Relaxed structures: I4/mmm Sr2ZnN2(001) on F-43m InP(100)

5 cells of Sr2ZnN2(001) on 4 of InP(100), with [120] along [01-1]; the film is strained by −3.1% and −3.1% in the plane and +1.6% along its normal. The learned potential PET-MAD placed the film on the substrate, for up to three pairs of terminations. DFT then relaxed up to 6 Å on each side of the interface, with the rest of the substrate held and the rest of the film rigid, and the same atoms of each slab alone.

The interface (32 In, 40 N, 32 P, 40 Sr and 20 Zn atoms), relaxed in r2SCAN+rVV10:
164
Lattice="0 8.3241 0 -8.3241 0 0 0 0 61.44" pbc="T T F"
In -0.001 0.005 6.924
In -4.163 4.167 6.924
P -4.161 1.784 7.13
P 0.001 2.387 7.132
P -8.323 5.946 7.13
P -4.161 6.549 7.132
In -6.242 2.08 8.684
In -2.084 2.08 8.685
In -6.247 6.242 8.685
In -2.08 6.242 8.684
P -6.236 4.16 10.173
P -2.088 4.161 10.173
P -6.25 8.323 10.173
P -2.074 8.322 10.173
In -4.162 0 11.636
In 0 0 11.636
In -4.162 4.162 11.636
In 0 4.162 11.636
P -4.162 2.081 13.108
P 0 2.081 13.108
P -4.162 6.243 13.108
P 0 6.243 13.108
In -6.243 2.081 14.579
In -2.081 2.081 14.579
In -6.243 6.243 14.579
In -2.081 6.243 14.579
P -6.243 0 16.051
P -2.081 0 16.051
P -6.243 4.162 16.051
P -2.081 4.162 16.051
In -4.162 0 17.522
In 0 0 17.522
In -4.162 4.162 17.522
In 0 4.162 17.522
P -4.162 2.081 18.994
P 0 2.081 18.994
P -4.162 6.243 18.994
P 0 6.243 18.994
In -6.243 2.081 20.465
In -2.081 2.081 20.465
In -6.243 6.243 20.465
In -2.081 6.243 20.465
P -6.243 0 21.937
P -2.081 0 21.937
P -6.243 4.162 21.937
P -2.081 4.162 21.937
In -4.162 0 23.408
In 0 0 23.408
In -4.162 4.162 23.408
In 0 4.162 23.408
P -4.096 2.071 24.87
P -0.07 2.091 24.869
P -0.084 6.231 24.881
P -4.077 6.257 24.881
In -6.247 2.081 26.208
In -6.243 6.244 26.194
In -2.082 2.085 26.477
In -2.081 6.248 26.538
P -5.614 4.184 27.634
P -6.875 8.3 27.638
P -2.215 0.044 28.061
P -1.951 4.13 28.059
In -4.691 0.235 28.684
In -7.8 3.954 28.682
Sr -8.058 1.073 30.445
Sr -4.436 3.126 30.448
Sr -6.249 6.263 30.607
N -5.305 0.485 30.746
N -7.193 3.721 30.748
Sr -1.453 4.627 31.035
Sr -2.718 7.904 31.042
N -2.085 2.102 31.271
N -3.891 5.496 31.287
N -0.28 7.033 31.289
Zn -5.333 0.505 32.623
Zn -7.163 3.709 32.625
Zn -2.085 2.107 33.057
Zn -3.839 5.455 33.072
Zn -0.331 7.083 33.074
N -5.413 0.432 34.441
N -7.081 3.787 34.442
Sr -7.907 1.285 34.915
N -2.085 2.11 34.877
Sr -4.588 2.934 34.915
N -3.755 5.425 34.881
Sr -6.247 6.272 34.93
N -0.415 7.12 34.883
Sr -1.258 4.607 35.009
Sr -2.912 7.936 35.01
Sr -5.414 0.446 37.355
Sr -2.085 2.111 37.355
Sr -7.079 3.775 37.355
Sr -3.75 5.44 37.355
Sr -0.42 7.105 37.355
N -7.913 1.276 37.581
N -4.583 2.941 37.581
N -1.254 4.606 37.581
N -6.248 6.271 37.581
N -2.918 7.936 37.581
Zn -7.912 1.278 39.408
Zn -4.582 2.943 39.408
Zn -1.253 4.608 39.408
Zn -6.247 6.272 39.408
Zn -2.918 7.937 39.408
N -7.911 1.277 41.235
N -4.581 2.942 41.235
N -1.252 4.607 41.235
N -6.246 6.272 41.235
N -2.916 7.936 41.235
Sr -5.414 0.446 41.46
Sr -2.084 2.111 41.46
Sr -7.078 3.776 41.46
Sr -3.749 5.441 41.46
Sr -0.419 7.106 41.46
Sr -7.912 1.278 43.849
Sr -4.582 2.943 43.849
Sr -1.252 4.608 43.849
Sr -6.247 6.273 43.849
Sr -2.917 7.937 43.849
N -5.416 0.444 44.076
N -2.086 2.109 44.076
N -7.08 3.774 44.076
N -3.751 5.439 44.076
N -0.421 7.103 44.076
Zn -5.415 0.446 45.903
Zn -2.085 2.11 45.903
Zn -7.08 3.775 45.903
Zn -3.75 5.44 45.903
Zn -0.42 7.105 45.903
N -5.414 0.445 47.73
N -2.084 2.11 47.73
N -7.079 3.775 47.73
N -3.749 5.439 47.73
N -0.419 7.104 47.73
Sr -7.911 1.279 47.954
Sr -4.581 2.943 47.954
Sr -1.252 4.608 47.954
Sr -6.246 6.273 47.954
Sr -2.916 7.938 47.954
Sr -5.419 0.445 50.337
Sr -2.089 2.11 50.337
Sr -7.084 3.775 50.337
Sr -3.754 5.439 50.337
Sr -0.424 7.104 50.337
N -7.916 1.276 50.543
N -4.586 2.941 50.543
N -1.257 4.605 50.543
N -6.251 6.27 50.543
N -2.922 7.935 50.543
Zn -7.912 1.277 52.367
Zn -4.582 2.942 52.367
Zn -1.253 4.607 52.367
Zn -6.247 6.271 52.367
Zn -2.917 7.936 52.367
N -7.908 1.274 54.185
N -4.579 2.939 54.185
N -1.249 4.604 54.185
N -6.244 6.269 54.185
N -2.914 7.934 54.185
Sr -5.409 0.444 54.53
Sr -2.079 2.109 54.53
Sr -7.074 3.774 54.53
Sr -3.744 5.439 54.53
Sr -0.415 7.104 54.53

The strained slab of I4/mmm Sr2ZnN2(001) alone (40 N, 40 Sr and 20 Zn atoms), relaxed in r2SCAN+rVV10:
100
Lattice="0 8.3241 0 -8.3241 0 0 0 0 38.4" pbc="T T F"
Sr -7.91 1.28 7.367
Sr -4.581 2.945 7.367
Sr -1.251 4.61 7.367
Sr -6.246 6.275 7.367
Sr -2.916 7.94 7.367
N -5.415 0.447 7.651
N -2.085 2.112 7.651
N -7.079 3.777 7.651
N -3.75 5.442 7.651
N -0.42 7.106 7.651
Zn -5.415 0.449 9.475
Zn -2.085 2.114 9.475
Zn -7.08 3.779 9.475
Zn -3.75 5.444 9.475
Zn -0.42 7.108 9.475
N -5.415 0.45 11.297
N -2.086 2.115 11.297
N -7.08 3.78 11.297
N -3.75 5.445 11.297
N -0.421 7.109 11.297
Sr -7.912 1.283 11.53
Sr -4.582 2.947 11.53
Sr -1.252 4.612 11.53
Sr -6.247 6.277 11.53
Sr -2.917 7.942 11.53
Sr -5.414 0.451 13.897
Sr -2.084 2.116 13.897
Sr -7.079 3.781 13.897
Sr -3.749 5.446 13.897
Sr -0.42 7.11 13.897
N -7.912 1.282 14.124
N -4.583 2.947 14.124
N -1.253 4.612 14.124
N -6.248 6.276 14.124
N -2.918 7.941 14.124
Zn -7.912 1.283 15.95
Zn -4.582 2.948 15.95
Zn -1.252 4.613 15.95
Zn -6.247 6.278 15.95
Zn -2.917 7.943 15.95
N -7.911 1.283 17.777
N -4.581 2.947 17.777
N -1.251 4.612 17.777
N -6.246 6.277 17.777
N -2.916 7.942 17.777
Sr -5.413 0.452 18.002
Sr -2.084 2.116 18.002
Sr -7.078 3.781 18.002
Sr -3.748 5.446 18.002
Sr -0.419 7.111 18.002
Sr -7.911 1.284 20.391
Sr -4.582 2.948 20.391
Sr -1.252 4.613 20.391
Sr -6.247 6.278 20.391
Sr -2.917 7.943 20.391
N -5.415 0.449 20.618
N -2.086 2.114 20.618
N -7.08 3.779 20.618
N -3.75 5.444 20.618
N -0.421 7.109 20.618
Zn -5.414 0.451 22.445
Zn -2.085 2.116 22.445
Zn -7.079 3.781 22.445
Zn -3.75 5.445 22.445
Zn -0.42 7.11 22.445
N -5.413 0.45 24.272
N -2.084 2.115 24.272
N -7.078 3.78 24.272
N -3.748 5.445 24.272
N -0.419 7.109 24.272
Sr -7.91 1.284 24.497
Sr -4.581 2.949 24.497
Sr -1.251 4.614 24.497
Sr -6.246 6.279 24.497
Sr -2.916 7.943 24.497
Sr -5.418 0.45 26.88
Sr -2.089 2.115 26.88
Sr -7.083 3.78 26.88
Sr -3.754 5.445 26.88
Sr -0.424 7.11 26.88
N -7.916 1.281 27.085
N -4.586 2.946 27.085
N -1.256 4.611 27.085
N -6.251 6.276 27.085
N -2.921 7.94 27.085
Zn -7.911 1.282 28.909
Zn -4.582 2.947 28.909
Zn -1.252 4.612 28.909
Zn -6.247 6.277 28.909
Zn -2.917 7.942 28.909
N -7.908 1.28 30.728
N -4.578 2.945 30.728
N -1.249 4.609 30.728
N -6.243 6.274 30.728
N -2.913 7.939 30.728
Sr -5.409 0.45 31.073
Sr -2.079 2.115 31.073
Sr -7.073 3.78 31.073
Sr -3.744 5.444 31.073
Sr -0.414 7.109 31.073

The interface (32 In, 40 N, 32 P, 40 Sr and 20 Zn atoms), relaxed in r2SCAN+rVV10:
164
Lattice="0 8.3241 0 -8.3241 0 0 0 0 64" pbc="T T F"
P -4.158 2.026 6.795
P -8.32 6.188 6.795
In -5.768 2.087 8.617
In -2.56 2.091 8.628
In -1.606 6.25 8.617
In -6.722 6.253 8.628
P -6.248 0.008 10.029
P -2.081 0.005 10.026
P -6.243 4.167 10.026
P -2.086 4.17 10.029
In -0.003 0.025 11.524
In -0.002 4.137 11.52
In -4.165 4.187 11.524
In -4.164 8.3 11.52
P -4.162 2.081 12.989
P 0 2.081 12.989
P -4.162 6.243 12.989
P 0 6.243 12.989
In -6.243 2.081 14.46
In -2.081 2.081 14.46
In -6.243 6.243 14.46
In -2.081 6.243 14.46
P -6.243 0 15.931
P -2.081 0 15.931
P -6.243 4.162 15.931
P -2.081 4.162 15.931
In -4.162 0 17.403
In 0 0 17.403
In -4.162 4.162 17.403
In 0 4.162 17.403
P -4.162 2.081 18.875
P 0 2.081 18.875
P -4.162 6.243 18.875
P 0 6.243 18.875
In -6.243 2.081 20.346
In -2.081 2.081 20.346
In -6.243 6.243 20.346
In -2.081 6.243 20.346
P -6.243 0 21.817
P -2.081 0 21.817
P -6.243 4.162 21.817
P -2.081 4.162 21.817
In -4.162 0 23.289
In 0 0 23.289
In -4.162 4.162 23.289
In 0 4.162 23.289
P -4.162 2.081 24.761
P 0 2.081 24.761
P -4.162 6.243 24.761
P 0 6.243 24.761
In -6.241 2.095 26.236
In -6.251 6.226 26.229
In -2.087 2.099 26.27
In -2.063 6.231 26.277
P -6.259 0.005 27.679
P -6.379 4.154 27.704
P -1.987 0.019 27.777
P -1.997 4.151 27.799
In -4.223 4.564 28.909
In -4.152 7.829 28.975
In -8.226 0.09 29.376
In -8.291 4.415 29.551
P -7.865 2.165 30.752
P -4.507 6.165 30.793
Sr -5.914 3.01 33.191
Sr -2.519 4.757 33.155
Sr -7.446 6.389 33.156
Sr -4.154 8.002 33.297
Sr -0.825 1.415 33.35
N -3.364 2.225 33.714
N -6.623 0.506 33.842
N -0.026 3.958 33.83
N -1.654 7.209 33.78
N -5.012 5.491 33.851
Zn -3.356 2.247 35.521
Zn -6.638 0.536 35.627
Zn -0.003 3.943 35.615
Zn -5.003 5.528 35.634
Zn -1.639 7.206 35.575
N -3.325 2.236 37.359
N -8.316 3.9 37.444
N -1.654 7.226 37.409
N -6.653 0.569 37.454
N -4.987 5.565 37.461
Sr -0.829 1.404 37.585
Sr -5.823 3.062 37.591
Sr -2.493 4.729 37.584
Sr -7.483 6.397 37.601
Sr -4.148 8.06 37.59
Sr -6.652 0.569 39.99
Sr -3.322 2.234 39.99
Sr -8.316 3.899 39.99
Sr -4.987 5.564 39.99
Sr -1.657 7.228 39.99
N -0.826 1.4 40.217
N -5.821 3.065 40.217
N -2.491 4.729 40.217
N -7.485 6.394 40.217
N -4.156 8.059 40.217
Zn -0.825 1.401 42.044
Zn -5.82 3.066 42.044
Zn -2.49 4.731 42.044
Zn -7.484 6.396 42.044
Zn -4.155 8.061 42.044
N -0.824 1.401 43.871
N -5.819 3.065 43.871
N -2.489 4.73 43.871
N -7.483 6.395 43.871
N -4.154 8.06 43.871
Sr -6.651 0.57 44.096
Sr -3.321 2.234 44.096
Sr -8.316 3.899 44.096
Sr -4.986 5.564 44.096
Sr -1.656 7.229 44.096
Sr -0.825 1.402 46.485
Sr -5.819 3.066 46.485
Sr -2.49 4.731 46.485
Sr -7.484 6.396 46.485
Sr -4.154 8.061 46.485
N -6.653 0.568 46.712
N -3.323 2.232 46.712
N -8.318 3.897 46.712
N -4.988 5.562 46.712
N -1.658 7.227 46.712
Zn -6.652 0.569 48.538
Zn -3.322 2.234 48.538
Zn -8.317 3.899 48.538
Zn -4.987 5.563 48.538
Zn -1.658 7.228 48.538
N -6.651 0.568 50.365
N -3.321 2.233 50.365
N -8.316 3.898 50.365
N -4.986 5.563 50.365
N -1.656 7.227 50.365
Sr -0.824 1.402 50.59
Sr -5.818 3.067 50.59
Sr -2.489 4.732 50.59
Sr -7.483 6.397 50.59
Sr -4.154 8.061 50.59
Sr -6.656 0.568 52.973
Sr -3.326 2.233 52.973
Sr -8.321 3.898 52.973
Sr -4.991 5.563 52.973
Sr -1.662 7.228 52.973
N -0.829 1.399 53.179
N -5.824 3.064 53.179
N -2.494 4.729 53.179
N -7.489 6.394 53.179
N -4.159 8.058 53.179
Zn -0.825 1.4 55.002
Zn -5.819 3.065 55.002
Zn -2.49 4.73 55.002
Zn -7.484 6.395 55.002
Zn -4.155 8.06 55.002
N -0.821 1.398 56.821
N -5.816 3.063 56.821
N -2.486 4.727 56.821
N -7.481 6.392 56.821
N -4.151 8.057 56.821
Sr -6.646 0.568 57.166
Sr -3.317 2.233 57.166
Sr -8.311 3.897 57.166
Sr -4.981 5.562 57.166
Sr -1.652 7.227 57.166
